Relaxed crystal structures

GaAl3O6 (I41/amd), relaxed in HSE06:
{"group": "I4_1/amd", "origin": 2, "cell": {"a": 5.649, "c": 24.184}, "sites": [["Al", "8c", 0, 0, 0], ["Al", "16h", 0, 0.9872, 0.3325], ["Ga", "8e", 0, 0.25, 0.2041], ["O", "16h", 0, 0.9902, 0.2513], ["O", "16h", 0, 0.0325, 0.0747], ["O", "16h", 0, 0.0252, 0.4122]]}

GaAl3O6 (Cm), relaxed in HSE06:
{"group": "Cm", "cell": {"a": 18.797, "b": 5.672, "c": 8.008, "beta": 115.98}, "sites": [["Ga", "2a", 0.4167, 0, 0.5417], ["Ga", "2a", 0.7515, 0, 0.8784], ["Ga", "2a", 0.2535, 0, 0.142], ["Ga", "2a", 0.5881, 0, 0.4633], ["Al", "2a", 0.9254, 0, 0.8149], ["Al", "2a", 0.0023, 0, 0.4989], ["Al", "2a", 0.6632, 0, 0.1715], ["Al", "2a", 0.1758, 0, 0.6771], ["Al", "2a", 0.5023, 0, 0.0023], ["Al", "2a", 0.8356, 0, 0.3452], ["Al", "4b", 0.2547, 0.2387, 0.5218], ["Al", "4b", 0.5857, 0.2506, 0.8459], ["Al", "4b", 0.9184, 0.2481, 0.1601], ["O", "2a", 0.1829, 0, 0.4594], ["O", "2a", 0.5083, 0, 0.7606], ["O", "2a", 0.839, 0, 0.1076], ["O", "2a", 0.9859, 0, 0.2636], ["O", "2a", 0.3275, 0, 0.5685], ["O", "2a", 0.6623, 0, 0.9216], ["O", "4b", 0.0858, 0.2831, 0.0669], ["O", "4b", 0.4179, 0.2755, 0.419], ["O", "4b", 0.7462, 0.2549, 0.742], ["O", "2a", 0.8332, 0, 0.5861], ["O", "2a", 0.1635, 0, 0.9069], ["O", "2a", 0.4958, 0, 0.2421], ["O", "2a", 0.0084, 0, 0.7502], ["O", "2a", 0.3471, 0, 0.121], ["O", "2a", 0.6777, 0, 0.4213], ["O", "4b", 0.9276, 0.2539, 0.9406], ["O", "4b", 0.2519, 0.2782, 0.2687], ["O", "4b", 0.5847, 0.27, 0.6021]]}

Al3BO6 (Pnma), relaxed in HSE06:
{"group": "Pbnm", "cell": {"a": 4.282, "b": 9.501, "c": 8.094}, "sites": [["Al", "8d", 0.9869, 0.6253, 0.4342], ["Al", "4c", 0.9697, 0.9095, 0.25], ["B", "4c", 0.4115, 0.716, 0.25], ["O", "4c", 0.7474, 0.717, 0.25], ["O", "4c", 0.2699, 0.5744, 0.25], ["O", "8d", 0.2542, 0.7869, 0.1057], ["O", "8d", 0.7298, 0.9643, 0.0829]]}

GaAl3O6 (Pmma), relaxed in HSE06:
{"group": "Pmma", "cell": {"a": 16.86, "b": 5.683, "c": 8.022}, "sites": [["Ga", "4i", 0.0868, 0, 0.6114], ["Ga", "2f", 0.25, 0.5, 0.1216], ["Ga", "2d", 0, 0.5, 0.5], ["Al", "4j", 0.0841, 0.5, 0.8786], ["Al", "4i", 0.16, 0, -0.0017], ["Al", "4j", 0.1721, 0.5, 0.4926], ["Al", "4k", 0.25, 0.2516, 0.745], ["Al", "8l", 0.081, 0.2386, 0.2338], ["O", "4i", 0.1735, 0, 0.7581], ["O", "4i", 0.0055, 0, 0.272], ["O", "4i", 0.1511, 0, 0.2224], ["O", "4j", 0.0051, 0.5, 0.2504], ["O", "4j", 0.1598, 0.5, 0.2575], ["O", "4j", 0.1701, 0.5, 0.7458], ["O", "8l", 0.0872, 0.2754, 0.4845], ["O", "4k", 0.25, 0.282, 0.5223], ["O", "4k", 0.25, 0.2286, 0.9821], ["O", "8l", 0.0894, 0.2526, 0.0037]]}

Ga3AlO6 (I41/amd), relaxed in HSE06:
{"group": "I4_1/amd", "origin": 2, "cell": {"a": 5.752, "c": 25.103}, "sites": [["Al", "8c", 0, 0, 0], ["Ga", "16h", 0, 0.9886, 0.332], ["Ga", "8e", 0, 0.25, 0.2051], ["O", "16h", 0, 0.988, 0.2492], ["O", "16h", 0, 0.0269, 0.0722], ["O", "16h", 0, 0.0185, 0.4129]]}

GaCr3O6 (I41/amd), relaxed in HSE06:
{"group": "I4_1/amd", "origin": 2, "cell": {"a": 5.831, "c": 24.912}, "sites": [["Cr", "8c", 0, 0, 0], ["Cr", "16h", 0, 0.992, 0.3324], ["Ga", "8e", 0, 0.25, 0.2045], ["O", "16h", 0, 0.9919, 0.2507], ["O", "16h", 0, 0.034, 0.0763], ["O", "16h", 0, 0.0132, 0.413]]}

GaAl3O6 (Imm2), relaxed in HSE06:
{"group": "Imm2", "cell": {"a": 16.968, "b": 5.649, "c": 7.997}, "sites": [["Ga", "2a", 0, 0, 0.125], ["Ga", "4c", 0.1693, 0, 0.8734], ["Ga", "2b", 0, 0.5, 0.3807], ["Al", "4c", 0.0883, 0, 0.5031], ["Al", "4c", 0.2438, 0, 0.4917], ["Al", "4c", 0.4145, 0, 0.4943], ["Al", "8e", 0.1699, 0.2441, 0.2566], ["Al", "4d", 0, 0.2637, 0.7506], ["O", "4c", 0.0874, 0, 0.2558], ["O", "4c", 0.239, 0, 0.2618], ["O", "4c", 0.4273, 0, 0.2721], ["O", "4c", 0.0752, 0, 0.745], ["O", "4c", 0.2571, 0, 0.736], ["O", "4c", 0.4105, 0, 0.7365], ["O", "4d", 0, 0.269, 0.9962], ["O", "8e", 0.3358, 0.2772, 0.9829], ["O", "8e", 0.1666, 0.2701, 0.0116], ["O", "4d", 0, 0.2253, 0.5116]]}

Mg3WO6 (R-3), relaxed in HSE06:
{"group": "R-3", "cell": {"a": 8.612, "c": 10.168}, "sites": [["Mg", "18f", 0.0421, 0.2696, 0.2082], ["W", "3a", 0, 0, 0], ["W", "3b", 0, 0, 0.5], ["O", "18f", 0.0261, 0.1974, 0.3978], ["O", "18f", 0.1857, 0.1647, 0.1134]]}

GaCr3O6 (R3), relaxed in HSE06:
{"group": "R3", "cell": {"a": 4.968, "c": 13.528}, "sites": [["Ga", "3a", 0, 0, 0.354], ["Cr", "3a", 0, 0, 0.1527], ["Cr", "3a", 0, 0, 0.6493], ["Cr", "3a", 0, 0, 0.8465], ["O", "9b", 0.3044, 0.0001, 0.2485], ["O", "9b", 0.6958, 0.0003, 0.7482]]}

GaCr3O6 (Pna21), relaxed in HSE06:
{"group": "Pna2_1", "cell": {"a": 5.059, "b": 8.647, "c": 9.205}, "sites": [["Cr", "4a", 0.6786, 0.8406, 0.0039], ["Cr", "4a", 0.1738, 0.3377, 0.7801], ["Ga", "4a", 0.822, 0.6528, 0.6917], ["Cr", "4a", 0.6676, 0.4812, 1], ["O", "4a", 0.3388, 0.8384, 0.8946], ["O", "4a", 0.0152, 0.486, 0.6312], ["O", "4a", 0.48, 0.6664, 0.6368], ["O", "4a", 0.5131, 0.6748, 0.1257], ["O", "4a", 0.8375, 0.3328, 0.8772], ["O", "4a", 0.3355, 0.4935, 0.8984]]}
